Relaxed point defects in LiMg2TlZn4S8 (P-42m)

Each is one defect in a periodic cell, named by the atoms that it adds and removes. Nearby atoms may have rearranged, and its site needn't be the most stable one. Unless it was free, the lattice is the bulk crystal's, which may come from another functional.

One interstitial Zn atom (Li4Mg8S32Tl4Zn17, charge +1, atomic moments summing to 0.7 μB), loosely relaxed in r2SCAN+rVV10:
65
Lattice="10.9818 0 0 0 10.9818 0 0 0 11.1419" pbc="T T T"
Li 0.012 0.016 0.004
Li 5.472 5.476 0.004
Li 10.971 5.5 0.033
Li 5.497 10.973 0.037
S 6.816 1.307 1.504
S 9.654 4.186 1.505
S 1.303 6.817 1.504
S 6.786 6.79 1.482
S 4.182 9.655 1.505
S 9.681 9.684 1.483
S 1.299 1.299 1.648
S 4.189 4.189 1.647
Zn 2.739 2.749 2.664
Zn 10.777 2.704 2.837
Zn 5.696 2.789 2.836
Zn 8.229 5.519 2.784
Zn 2.785 5.693 2.836
Zn 5.524 8.234 2.785
Zn 10.952 8.242 2.784
Zn 2.7 10.775 2.837
Zn 8.237 10.947 2.784
S 4.088 1.401 4.121
S 1.398 4.09 4.13
S 9.608 6.863 4.097
S 6.859 9.612 4.105
S 9.561 1.317 4.166
S 6.905 4.177 4.172
S 4.172 6.91 4.165
S 1.312 9.565 4.172
Mg 8.234 2.747 5.571
Mg 5.507 5.515 5.621
Mg 10.944 5.527 5.593
Mg 2.742 8.236 5.572
Mg 8.234 8.237 5.562
Mg 5.517 10.953 5.591
Mg 10.956 10.963 5.621
Mg 2.746 2.743 5.738
S 6.908 1.35 6.984
S 9.571 4.132 6.987
S 1.357 6.9 6.987
S 6.888 6.882 7.047
S 4.139 9.562 6.984
S 9.588 9.583 7.047
S 1.351 1.345 7.066
S 4.145 4.138 7.065
Zn 5.557 2.715 8.299
Zn 10.93 2.773 8.3
Zn 2.717 5.54 8.3
Zn 2.774 10.914 8.298
Zn 8.242 5.501 8.352
Zn 5.513 8.241 8.352
Zn 10.97 8.229 8.352
Zn 8.23 10.959 8.352
S 4.385 1.104 9.46
S 1.127 4.363 9.481
S 9.694 1.295 9.629
S 6.784 4.187 9.642
S 4.194 6.777 9.629
S 1.302 9.686 9.642
S 9.685 6.786 9.658
S 6.791 9.68 9.671
Tl 2.758 2.727 10.69
Tl 8.246 2.736 11.094
Tl 2.753 8.226 11.095
Tl 8.242 8.228 11.113

One interstitial Tl atom (Li4Mg8S32Tl5Zn16, charge +3), loosely relaxed in r2SCAN+rVV10:
65
Lattice="10.9818 0 0 0 10.9818 0 0 0 11.1419" pbc="T T T"
Li 10.963 5.512 0.03
Li 10.886 0.036 0.052
Tl 2.561 2.927 0.092
Li 5.452 5.582 0.051
S 1.203 1.369 1.506
S 6.828 1.472 1.536
S 4.118 4.286 1.504
S 9.607 4.29 1.531
S 1.2 6.868 1.53
S 6.745 6.955 1.521
S 4.025 9.649 1.538
S 9.514 9.723 1.519
Li 7.116 9.348 1.778
Zn 2.626 0.131 2.847
Zn 5.363 2.868 2.842
Zn 10.935 2.85 2.812
Zn 2.635 5.536 2.808
Zn 8.155 5.574 2.84
Zn 10.9 8.319 2.84
Zn 8.281 0.205 2.958
Zn 5.283 8.191 2.965
S 4.061 1.435 4.108
S 1.306 4.183 4.128
S 6.792 4.185 4.111
S 9.54 6.933 4.124
S 1.307 9.684 4.112
S 6.775 9.698 4.108
S 9.603 1.509 4.193
S 3.978 6.865 4.193
Mg 5.402 0.089 5.6
Mg 10.942 0.056 5.597
Mg 2.684 2.81 5.562
Mg 8.14 2.832 5.598
Mg 5.435 5.53 5.596
Mg 10.914 5.556 5.568
Mg 2.657 8.33 5.598
Mg 8.173 8.301 5.564
S 1.342 1.419 7.023
S 9.571 4.147 7.014
S 4.073 4.15 7.025
S 1.341 6.9 7.014
S 6.814 6.925 7.016
S 9.548 9.659 7.019
S 6.806 1.418 7.056
S 4.071 9.666 7.054
Zn 8.242 0.097 8.3
Zn 10.948 2.779 8.305
Zn 5.501 2.866 8.306
Zn 2.711 5.525 8.305
Zn 8.154 5.485 8.252
Zn 5.392 8.229 8.298
Zn 0.006 8.317 8.255
Zn 2.623 10.97 8.305
S 9.769 6.702 9.486
S 9.671 1.329 9.635
S 4.016 1.473 9.597
S 1.227 4.264 9.606
S 4.163 6.802 9.635
S 6.865 9.604 9.623
S 6.73 4.287 9.666
S 1.204 9.743 9.668
Tl 8.335 2.914 11.023
Tl 8.457 8.011 11.033
Tl 2.581 8.142 11.025
Tl 5.403 0.096 11.074

One interstitial Tl atom (Li4Mg8S32Tl5Zn16, charge +1), loosely relaxed in r2SCAN+rVV10:
65
Lattice="10.9818 0 0 0 10.9818 0 0 0 11.1419" pbc="T T T"
Li 10.963 0.041 0.017
Li 5.458 5.517 0.018
Li 10.906 5.561 0.023
Tl 4.553 0.922 0.66
Li 6.434 10.001 1.199
S 1.283 1.369 1.477
S 4.129 4.211 1.478
S 9.69 4.235 1.512
S 1.252 6.774 1.515
S 6.813 6.813 1.479
S 9.672 9.663 1.48
S 7.088 1.426 1.707
S 4.048 9.372 1.714
Zn 0 2.783 2.809
Zn 2.711 5.489 2.812
Zn 8.245 5.518 2.798
Zn 10.956 8.225 2.802
Zn 5.493 2.838 2.869
Zn 2.647 10.98 2.875
Zn 8.446 10.97 2.946
Zn 5.496 8.023 2.95
S 4.101 1.39 4.113
S 1.341 4.149 4.131
S 6.85 4.207 4.148
S 9.569 6.902 4.13
S 6.847 9.622 4.072
S 9.676 1.427 4.197
S 4.063 6.793 4.204
S 1.28 9.622 4.154
Mg 5.475 0.018 5.563
Mg 2.718 2.772 5.563
Mg 8.198 2.768 5.554
Mg 10.948 5.527 5.562
Mg 5.518 5.559 5.642
Mg 2.726 8.278 5.558
Mg 8.205 8.268 5.588
Mg 10.908 10.958 5.641
S 1.288 1.411 6.964
S 6.843 1.394 7.016
S 4.078 4.203 6.962
S 9.532 4.172 6.986
S 1.321 6.944 6.986
S 4.102 9.632 7.019
S 6.831 6.971 7.097
S 9.498 9.644 7.097
Zn 10.899 2.775 8.246
Zn 5.499 2.861 8.225
Zn 2.716 5.575 8.245
Zn 2.637 10.976 8.227
Zn 8.181 5.516 8.317
Zn 10.959 8.298 8.313
Zn 8.134 0.043 8.427
Zn 5.452 8.336 8.429
S 3.889 1.607 9.281
S 1.108 4.383 9.5
S 9.685 1.324 9.62
S 4.165 6.788 9.621
S 9.686 6.793 9.585
S 6.765 4.213 9.652
S 1.282 9.71 9.652
S 6.673 9.8 9.837
Tl 2.472 3.027 11.005
Tl 8.294 8.191 11.031
Tl 8.311 2.819 11.088
Tl 2.665 8.154 11.088

One interstitial Tl atom (Li4Mg8S32Tl5Zn16, charge +2, atomic moments summing to 0.7 μB), relaxed in r2SCAN+rVV10:
65
Lattice="10.9818 0 0 0 10.9818 0 0 0 11.1419" pbc="T T T"
Li 10.953 5.519 0.043
Li 10.908 0.035 0.052
Tl 2.53 2.96 0.082
Li 5.454 5.562 0.051
S 1.241 1.352 1.518
S 4.139 4.247 1.518
S 9.628 4.269 1.531
S 1.222 6.844 1.53
S 6.76 6.913 1.527
Li 6.788 9.697 1.455
S 9.556 9.712 1.528
S 6.894 1.431 1.625
S 4.058 9.582 1.621
Zn 10.948 2.826 2.816
Zn 2.667 5.525 2.815
Zn 8.176 5.549 2.84
Zn 10.92 8.295 2.839
Zn 2.666 0.076 2.852
Zn 5.414 2.822 2.853
Zn 8.326 0.118 2.983
Zn 5.373 8.151 2.974
S 4.075 1.414 4.128
S 1.317 4.176 4.127
S 6.81 4.175 4.13
S 9.551 6.919 4.131
S 1.314 9.661 4.129
S 6.8 9.672 4.111
S 9.619 1.486 4.197
S 4.008 6.857 4.193
Mg 10.923 0.021 5.587
Mg 5.428 0.062 5.606
Mg 2.689 2.801 5.561
Mg 8.156 2.803 5.603
Mg 10.926 5.546 5.573
Mg 5.469 5.551 5.585
Mg 2.688 8.316 5.601
Mg 8.188 8.284 5.577
S 1.28 1.429 6.975
S 4.061 4.211 6.975
S 9.559 4.154 7.013
S 1.337 6.914 7.013
S 6.828 6.919 7.037
S 9.552 9.644 7.037
S 6.816 1.404 7.073
S 4.086 9.655 7.072
Zn 5.501 2.922 8.243
Zn 2.569 10.97 8.243
Zn 10.93 2.788 8.312
Zn 2.702 5.542 8.312
Zn 8.17 5.491 8.293
Zn -0.001 8.303 8.293
Zn 8.226 0.047 8.353
Zn 5.443 8.245 8.353
S 3.782 1.708 9.323
S 9.765 6.707 9.528
S 9.672 1.328 9.644
S 1.189 4.301 9.606
S 4.162 6.8 9.644
S 6.743 4.257 9.677
S 6.896 9.575 9.681
S 1.232 9.729 9.677
Tl 5.199 0.295 10.936
Tl 8.299 2.847 11.091
Tl 8.451 8.018 11.091
Tl 2.643 8.173 11.091

S in place of one Li atom (Li3Mg8S33Tl4Zn16, charge +1), loosely relaxed in r2SCAN+rVV10:
64
Lattice="10.9818 0 0 0 10.9818 0 0 0 11.1419" pbc="T T T"
Li 0.013 5.472 0.012
Li 5.504 5.489 0.044
Li 5.511 10.972 0.012
S 10.649 0.367 0.736
S 1.338 6.803 1.441
S 4.183 9.644 1.441
S 6.811 1.313 1.473
S 4.126 4.124 1.477
S 9.673 4.167 1.469
S 6.875 6.869 1.467
S 1.273 1.29 1.782
S 9.708 9.741 1.755
Zn 5.509 2.747 2.763
Zn 2.746 5.503 2.763
Zn 8.245 5.481 2.753
Zn 5.492 8.238 2.755
Zn 8.115 0.123 2.945
Zn 0.172 8.132 2.881
Zn 2.864 10.811 2.889
Zn 10.869 2.879 2.95
S 4.121 1.378 4.074
S 6.851 4.142 4.072
S 1.379 4.182 4.133
S 4.148 6.842 4.065
S 9.609 6.87 4.068
S 6.809 9.609 4.124
S 9.58 1.408 4.196
S 1.415 9.57 4.189
Mg 2.759 2.764 5.536
Mg 8.213 8.219 5.53
Mg 5.444 0.003 5.567
Mg 8.182 2.802 5.592
Mg 5.491 5.486 5.561
Mg 10.97 5.538 5.571
Mg 2.811 8.17 5.593
Mg 0.001 10.978 5.584
S 1.416 1.372 6.97
S 6.815 1.387 6.983
S 4.129 4.102 7.014
S 9.6 4.157 6.993
S 1.415 6.825 7.024
S 6.88 6.847 7.012
S 4.152 9.567 7.027
S 9.606 9.561 6.963
Zn 0.02 2.757 8.222
Zn 8.203 10.954 8.198
Zn 5.497 2.752 8.345
Zn 2.771 5.454 8.346
Zn 8.227 5.477 8.344
Zn 0.055 8.243 8.274
Zn 5.517 8.198 8.342
Zn 2.734 10.927 8.283
S 9.622 1.334 9.409
S 4.205 1.23 9.605
S 1.278 4.153 9.632
S 4.22 6.754 9.638
S 9.757 6.771 9.599
S 1.271 9.702 9.574
S 6.814 9.703 9.62
S 6.783 4.195 9.653
Tl 2.785 2.704 11.009
Tl 8.285 8.214 10.992
Tl 2.715 8.269 10.993
Tl 8.288 2.692 11.052

S in place of one Li atom (Li3Mg8S33Tl4Zn16, charge +3), loosely relaxed in r2SCAN+rVV10:
64
Lattice="10.9818 0 0 0 10.9818 0 0 0 11.1419" pbc="T T T"
Tl 8.163 2.805 0.009
Li 0.001 5.47 0.028
Li 5.467 5.519 0.004
Li 5.525 10.974 0.026
S 0.076 0.045 0.102
Tl 2.893 8.071 0.226
S 1.375 1.273 1.459
S 6.814 1.294 1.491
S 4.191 4.177 1.516
S 9.665 4.182 1.481
S 1.286 6.736 1.535
S 6.799 6.779 1.517
S 4.254 9.675 1.518
S 9.657 9.547 1.592
Zn 8.217 0.033 2.831
Zn 5.516 2.725 2.8
Zn 10.886 2.765 2.814
Zn 2.76 5.457 2.838
Zn 8.229 5.459 2.819
Zn 5.526 8.204 2.841
Zn 0.06 8.144 2.894
Zn 2.834 10.861 2.872
S 9.625 1.349 4.112
S 4.108 1.366 4.09
S 1.362 4.065 4.072
S 6.842 4.113 4.113
S 9.592 6.84 4.127
S 4.116 6.855 4.119
S 1.377 9.6 4.12
S 6.871 9.613 4.109
Mg 8.233 2.748 5.54
Mg 2.758 2.757 5.542
Mg 0.019 5.467 5.53
Mg 5.486 -0.001 5.556
Mg 5.492 5.492 5.579
Mg 2.757 8.238 5.567
Mg 8.214 8.229 5.557
Mg 0.019 10.976 5.564
S 1.366 1.398 7.013
S 6.864 1.378 7
S 4.103 4.118 7.025
S 9.59 4.147 6.983
S 1.368 6.879 7.019
S 6.849 6.886 7.036
S 9.601 9.62 7.012
S 4.09 9.62 7.052
Zn 10.704 7.999 8.12
Zn 2.935 0.258 8.171
Zn 0.032 2.847 8.25
Zn 5.535 2.779 8.292
Zn 2.738 5.493 8.31
Zn 8.203 5.472 8.303
Zn 5.508 8.266 8.342
Zn 8.191 10.958 8.289
S 9.623 1.427 9.489
S 1.282 4.229 9.634
S 6.761 4.222 9.634
S 4.145 6.839 9.615
S 4.281 1.308 9.653
S 9.673 6.722 9.661
S 6.798 9.705 9.652
S 1.184 9.923 9.997
Tl 2.898 2.901 10.972
Tl 8.149 8.148 11.064

S in place of one Li atom (Li3Mg8S33Tl4Zn16, charge -1), loosely relaxed in r2SCAN+rVV10:
64
Lattice="10.9818 0 0 0 10.9818 0 0 0 11.1419" pbc="T T T"
S 0.074 0.259 1.173
S 6.814 1.313 1.474
S 9.67 4.182 1.483
S 4.257 4.273 1.497
S 6.678 6.698 1.487
S 1.317 6.811 1.456
S 4.174 9.663 1.451
S 9.461 9.514 1.569
S 1.556 1.622 1.78
Zn 8.173 0 2.832
Zn 5.541 2.786 2.757
Zn 2.767 5.537 2.771
Zn 8.188 5.465 2.759
Zn 5.454 8.21 2.767
Zn 10.975 8.209 2.764
Zn 2.855 10.948 2.847
Zn 10.921 2.892 2.939
S 4.197 1.405 4.121
S 9.569 1.398 4.141
S 6.864 4.124 4.141
S 9.585 6.829 4.078
S 4.101 6.884 4.143
S 1.37 9.611 4.074
S 6.802 9.576 4.12
S 1.408 4.225 4.174
Mg 10.975 0.001 5.521
Mg 2.786 2.773 5.54
Mg 8.204 8.194 5.524
Mg 8.216 2.748 5.596
Mg 5.477 5.496 5.574
Mg 10.961 5.544 5.583
Mg 2.708 8.256 5.558
Mg 5.478 10.966 5.575
S 1.406 1.369 6.933
S 9.601 9.568 6.931
S 6.841 1.355 6.993
S 4.142 4.11 7.034
S 9.614 4.131 6.986
S 6.868 6.835 7.022
S 1.372 6.877 7.014
S 4.102 9.595 6.997
Zn 0.015 2.73 8.247
Zn 2.745 5.496 8.309
Zn 5.471 8.214 8.304
Zn 10.967 8.247 8.313
Zn 8.223 10.94 8.251
Zn 2.717 10.96 8.302
Zn 5.54 2.739 8.357
Zn 8.222 5.43 8.355
S 9.766 1.186 9.437
S 4.194 1.276 9.583
S 1.277 4.197 9.574
S 4.173 6.793 9.628
S 9.67 6.773 9.59
S 1.219 9.741 9.565
S 6.763 9.671 9.573
S 6.891 4.076 9.688
Li 5.516 5.437 11.038
Tl 2.65 8.322 11.029
Li 5.5 0.004 11.109
Tl 8.493 2.498 11.11
Tl 2.829 2.829 11.063
Li 10.972 5.497 11.111
Tl 8.129 8.141 11.094

S in place of one Li atom (Li3Mg8S33Tl4Zn16, charge -3), loosely relaxed in r2SCAN+rVV10:
64
Lattice="10.9818 0 0 0 10.9818 0 0 0 11.1419" pbc="T T T"
Tl 2.604 8.407 0.005
Tl 8.473 2.443 0.12
S 9.751 10.204 0.541
S 4.195 4.183 1.449
S 6.934 6.963 1.403
S 1.271 1.295 1.515
S 9.857 4.357 1.543
S 1.219 6.73 1.544
S 4.284 9.8 1.498
S 6.635 1.09 1.678
S 9.391 9.347 2.395
Zn 2.752 5.488 2.73
Zn 8.337 5.584 2.712
Zn 5.542 8.314 2.724
Zn 2.809 0.063 2.758
Zn 5.5 2.738 2.76
Zn 0.052 2.835 2.777
Zn 0.178 8.071 3.057
Zn 8.032 0.08 3.165
S 6.879 4.194 4.009
S 4.164 6.863 4.022
S 4.1 1.449 4.144
S 1.436 4.158 4.148
S 9.624 1.496 4.153
S 1.513 9.635 4.156
S 9.609 6.774 4.301
S 6.682 9.556 4.357
Mg 0.024 0.026 5.496
Mg 8.218 2.865 5.526
Mg 5.504 5.499 5.503
Mg 2.831 8.202 5.536
Mg 5.372 0.075 5.646
Mg 2.794 2.822 5.563
Mg 0.059 5.44 5.646
Mg 8.185 8.177 5.603
S 1.438 1.415 6.891
S 6.83 1.477 6.938
S 9.612 9.589 6.863
S 9.616 4.114 7.024
S 4.153 4.163 6.996
S 6.832 6.814 7.021
S 1.446 6.864 6.995
S 4.068 9.606 7.021
Zn 8.262 0.068 8.158
Zn 0.07 8.325 8.242
Zn 2.695 0.018 8.291
Zn 0.019 2.69 8.258
Zn 5.404 8.173 8.3
Zn 5.549 2.853 8.376
Zn 8.189 5.423 8.358
Zn 2.812 5.517 8.37
S 9.877 1.089 9.364
S 6.684 9.771 9.385
S 9.731 6.795 9.472
S 1.191 9.848 9.517
S 4.181 1.344 9.565
S 1.313 4.173 9.581
S 6.847 4.168 9.686
S 4.196 6.794 9.666
Tl 8.263 8.38 10.793
Li 5.513 0.029 11.059
Tl 2.696 2.691 11.131
Li 0.006 5.543 11.056
Li 5.576 5.534 11.127

S in place of one Li atom (Li3Mg8S33Tl4Zn16, charge +2, atomic moments summing to 0.7 μB), loosely relaxed in r2SCAN+rVV10:
64
Lattice="10.9818 0 0 0 10.9818 0 0 0 11.1419" pbc="T T T"
Li 5.498 0.005 0.031
Li 10.978 5.485 0.031
Li 5.491 5.493 0.052
S 10.907 0.079 0.575
S 6.821 1.324 1.459
S 4.133 4.128 1.497
S 9.66 4.162 1.458
S 1.328 6.797 1.461
S 6.856 6.851 1.497
S 4.186 9.656 1.461
S 1.264 1.227 1.707
S 9.759 9.722 1.706
Zn 5.516 2.734 2.775
Zn 2.744 5.497 2.78
Zn 8.251 5.467 2.775
Zn 5.488 8.24 2.781
Zn 8.13 0.151 2.921
Zn 10.835 2.856 2.922
Zn 0.181 8.113 2.926
Zn 2.871 10.804 2.927
S 4.125 1.372 4.084
S 1.37 4.134 4.101
S 6.847 4.137 4.078
S 4.135 6.849 4.077
S 9.612 6.859 4.083
S 6.852 9.615 4.1
S 9.59 1.395 4.19
S 1.406 9.578 4.204
Mg 2.76 2.757 5.54
Mg 8.225 8.224 5.539
Mg 5.474 0.001 5.562
Mg 8.185 2.799 5.587
Mg 0 5.51 5.563
Mg 5.491 5.492 5.561
Mg 2.803 8.18 5.605
Mg 0.003 10.98 5.608
S 1.4 1.393 6.992
S 6.824 1.393 6.993
S 4.113 4.117 7.01
S 9.591 4.159 6.994
S 1.386 6.849 7.031
S 6.866 6.87 7.01
S 4.133 9.597 7.03
S 9.59 9.583 6.992
Zn 0.007 2.782 8.235
Zn 8.2 10.977 8.235
Zn 2.761 0.024 8.281
Zn 5.494 2.77 8.317
Zn 2.76 5.483 8.327
Zn 8.213 5.489 8.317
Zn 5.499 8.221 8.325
Zn 10.959 8.222 8.28
S 9.635 1.347 9.452
S 4.216 1.258 9.622
S 1.256 4.202 9.625
S 6.767 4.216 9.64
S 4.218 6.765 9.631
S 9.725 6.767 9.622
S 1.324 9.658 9.561
S 6.779 9.728 9.624
Tl 2.832 2.823 10.949
Tl 8.161 8.153 10.948
Tl 8.252 2.732 11.033
Tl 2.769 8.214 11.077

S in place of one Li atom (Li3Mg8S33Tl4Zn16, charge -2, atomic moments summing to 0.7 μB), loosely relaxed in r2SCAN+rVV10:
64
Lattice="10.9818 0 0 0 10.9818 0 0 0 11.1419" pbc="T T T"
Tl 8.401 2.525 0.013
Li 5.564 5.541 0.013
S 9.751 10.194 0.537
S 4.192 4.183 1.444
S 6.929 6.958 1.401
S 1.26 1.278 1.497
S 9.775 4.267 1.508
S 1.286 6.801 1.508
S 4.222 9.74 1.469
S 6.729 1.183 1.625
S 9.396 9.338 2.387
Zn 2.77 5.496 2.731
Zn 8.314 5.575 2.715
Zn 5.541 8.297 2.726
Zn 2.785 0.056 2.754
Zn 0.049 2.803 2.772
Zn 5.503 2.759 2.758
Zn 8.066 0.093 3.142
Zn 0.195 8.094 3.055
S 6.874 4.196 4.021
S 4.167 6.865 4.031
S 4.11 1.436 4.113
S 1.425 4.161 4.115
S 9.633 1.491 4.168
S 1.516 9.641 4.174
S 9.622 6.77 4.273
S 6.69 9.578 4.321
Mg 0.025 0.022 5.517
Mg 2.778 2.804 5.546
Mg 8.218 2.863 5.529
Mg 5.501 5.5 5.513
Mg 2.831 8.198 5.542
Mg 5.377 0.074 5.639
Mg 0.059 5.437 5.638
Mg 8.2 8.197 5.593
S 1.433 1.402 6.933
S 6.831 1.475 6.944
S 9.621 9.599 6.917
S 9.617 4.116 7.026
S 4.138 4.157 6.995
S 6.838 6.825 7.023
S 1.443 6.859 6.998
S 4.072 9.605 7.017
Zn 8.245 0.071 8.183
Zn 2.723 0.01 8.309
Zn 0.03 2.719 8.273
Zn 8.204 5.435 8.347
Zn 5.417 8.191 8.29
Zn 0.072 8.296 8.268
Zn 5.525 2.832 8.359
Zn 2.79 5.501 8.364
S 9.824 1.166 9.419
S 6.672 9.776 9.411
S 9.738 6.772 9.499
S 4.192 1.337 9.589
S 1.31 4.185 9.609
S 1.249 9.792 9.569
S 6.819 4.186 9.674
S 4.192 6.796 9.667
Tl 8.261 8.371 10.792
Li 5.513 0.028 11.097
Tl 2.694 2.684 11.139
Li 0.003 5.534 11.102
Tl 2.663 8.359 11.091

S in place of one Li atom (Li3Mg8S33Tl4Zn16, charge -4, atomic moments summing to 0.7 μB), relaxed in r2SCAN+rVV10:
64
Lattice="10.9818 0 0 0 10.9818 0 0 0 11.1419" pbc="T T T"
Tl 2.587 8.415 0.028
Tl 8.451 2.461 0.123
Tl 2.715 2.722 0.057
S 9.851 10.312 0.596
S 6.886 6.898 1.442
S 1.186 1.194 1.515
S 4.306 4.281 1.502
S 9.851 4.338 1.55
S 4.301 9.806 1.519
S 1.21 6.694 1.561
S 6.628 1.101 1.665
S 9.41 9.355 2.388
Zn 2.777 0.056 2.746
Zn 2.783 5.489 2.742
Zn 8.303 5.56 2.716
Zn 5.534 8.274 2.727
Zn 0.053 2.781 2.759
Zn 5.507 2.76 2.772
Zn 8.025 0.068 3.141
Zn 0.169 8.049 3.061
S 4.09 1.446 4.13
S 1.435 4.133 4.126
S 6.896 4.173 4.057
S 4.151 6.877 4.068
S 9.601 1.482 4.153
S 1.505 9.614 4.161
S 9.594 6.762 4.3
S 6.681 9.549 4.346
Mg 0.015 0.015 5.48
Mg 8.229 2.846 5.544
Mg 5.51 5.502 5.512
Mg 5.371 0.074 5.631
Mg 2.79 2.815 5.563
Mg 0.06 5.422 5.625
Mg 2.821 8.21 5.553
Mg 8.187 8.186 5.604
S 1.419 1.409 6.878
S 6.834 1.471 6.922
S 9.609 9.599 6.869
S 9.614 4.112 7.01
S 4.15 4.164 6.985
S 6.837 6.823 7.022
S 1.44 6.856 6.963
S 4.071 9.607 7.004
Zn 8.253 0.069 8.176
Zn 0.063 8.301 8.235
Zn 2.71 0.032 8.284
Zn 0.034 2.714 8.265
Zn 5.42 8.199 8.307
Zn 5.54 2.832 8.365
Zn 8.215 5.444 8.363
Zn 2.796 5.519 8.363
S 9.852 1.135 9.375
S 6.677 9.805 9.374
S 4.196 1.33 9.523
S 1.296 4.204 9.538
S 9.758 6.786 9.463
S 1.195 9.838 9.474
S 4.187 6.81 9.643
S 6.853 4.164 9.659
Tl 8.306 8.439 10.856
Li 5.494 0.035 11.035
Li 0.004 5.524 11.039
Li 5.587 5.554 11.091

S in place of one Mg atom (Li4Mg7S33Tl4Zn16, charge +2), loosely relaxed in r2SCAN+rVV10:
64
Lattice="10.9818 0 0 0 10.9818 0 0 0 11.1419" pbc="T T T"
Li 5.489 5.496 0.026
Li 5.495 0.004 0.055
Li 10.977 5.491 0.055
S 1.327 1.336 1.429
S 9.648 9.656 1.431
S 6.834 1.322 1.541
S 4.19 4.204 1.531
S 9.659 4.151 1.539
S 1.322 6.836 1.546
S 6.78 6.794 1.532
S 4.147 9.662 1.544
Zn 2.874 0.211 2.662
Zn 0.167 2.843 2.699
Zn 10.772 8.108 2.664
Zn 8.148 10.822 2.707
Zn 5.519 2.775 2.808
Zn 2.763 5.51 2.828
Zn 8.207 5.463 2.81
Zn 5.474 8.222 2.827
S 9.751 1.236 4.076
S 4.147 1.397 4.132
S 1.384 4.139 4.138
S 9.587 6.835 4.132
S 6.845 9.603 4.138
S 1.175 9.813 4.143
S 6.888 4.093 4.157
S 4.073 6.912 4.158
S 10.965 0.014 5.368
Mg 5.494 0.007 5.591
Mg 8.258 2.727 5.617
Mg 2.8 2.804 5.562
Mg 5.482 5.502 5.582
Mg 10.978 5.489 5.59
Mg 8.18 8.184 5.56
Mg 2.709 8.274 5.634
S 6.883 1.362 7.027
S 9.621 4.103 7.029
S 1.366 6.866 7.026
S 4.115 9.62 7.026
S 1.465 1.446 7.064
S 4.139 4.128 7.056
S 6.857 6.846 7.055
S 9.538 9.518 7.064
Zn 5.521 2.75 8.344
Zn 2.758 5.503 8.338
Zn 8.232 5.463 8.346
Zn 5.479 8.227 8.336
Zn 8.226 0.009 8.357
Zn 10.975 2.761 8.358
Zn 0.021 8.206 8.364
Zn 2.776 10.965 8.365
S 4.22 1.296 9.641
S 9.704 1.281 9.625
S 1.298 4.214 9.643
S 9.686 6.766 9.64
S 1.29 9.693 9.631
S 6.771 9.686 9.64
S 6.795 4.187 9.67
S 4.192 6.793 9.654
Tl 8.26 2.724 11.1
Tl 2.818 2.811 11.071
Tl 2.738 8.244 11.098
Tl 8.172 8.167 11.072
Li 0.003 10.979 11.129

S in place of one Mg atom (Li4Mg7S33Tl4Zn16, charge -2), loosely relaxed in r2SCAN+rVV10:
64
Lattice="10.9818 0 0 0 10.9818 0 0 0 11.1419" pbc="T T T"
Li 0.008 5.52 0.026
Li 5.524 5.551 0.003
Tl 8.283 8.231 0.002
Li 0.006 10.943 0.024
Li 5.518 10.92 0.027
S 9.585 4.185 1.408
S 1.357 1.267 1.466
S 6.78 1.255 1.51
S 4.318 4.15 1.452
S 1.361 6.803 1.518
S 6.84 6.812 1.535
S 4.196 9.645 1.511
S 9.712 9.619 1.559
Zn 10.928 2.697 2.633
Zn 2.969 5.524 2.711
Zn 8.28 5.485 2.85
Zn 5.531 8.26 2.828
Zn 8.228 10.949 2.799
Zn 2.846 0.043 2.863
Zn 5.489 2.659 2.88
Zn 0.039 8.176 2.901
S 1.2 4.387 3.606
S 9.575 1.382 4.041
S 6.885 4.112 4.131
S 4.182 6.873 4.147
S 1.389 9.65 4.145
S 4.103 1.415 4.163
S 9.663 6.785 4.224
S 6.883 9.61 4.16
S 1.393 3.051 5.336
Mg 5.453 0.054 5.549
Mg 0.152 0.262 5.544
Mg 8.261 2.737 5.58
Mg 5.482 5.419 5.633
Mg 2.733 8.229 5.573
Mg 8.293 8.241 5.582
Mg 0.119 5.19 5.655
S 9.689 9.678 6.943
S 6.895 1.347 7.027
S 4.121 4.039 6.988
S 1.395 6.807 7.005
S 6.882 6.881 7.017
S 4.139 9.591 7.025
S 9.523 4.085 7.152
S 1.361 1.319 7.297
Zn 0.038 8.258 8.25
Zn 5.479 2.779 8.271
Zn 2.829 5.394 8.269
Zn 5.501 8.222 8.337
Zn 8.292 10.963 8.309
Zn 2.839 -0.001 8.395
Zn 10.966 2.731 8.441
Zn 8.199 5.511 8.371
S 6.738 4.216 9.642
S 4.196 6.787 9.63
S 9.715 6.824 9.609
S 1.32 9.675 9.629
S 6.835 9.659 9.633
S 4.292 1.289 9.683
S 9.631 1.273 9.723
S 1.328 4.217 9.693
Tl 2.791 2.74 11.122
Tl 8.118 2.735 11.114
Tl 2.729 8.233 11.117
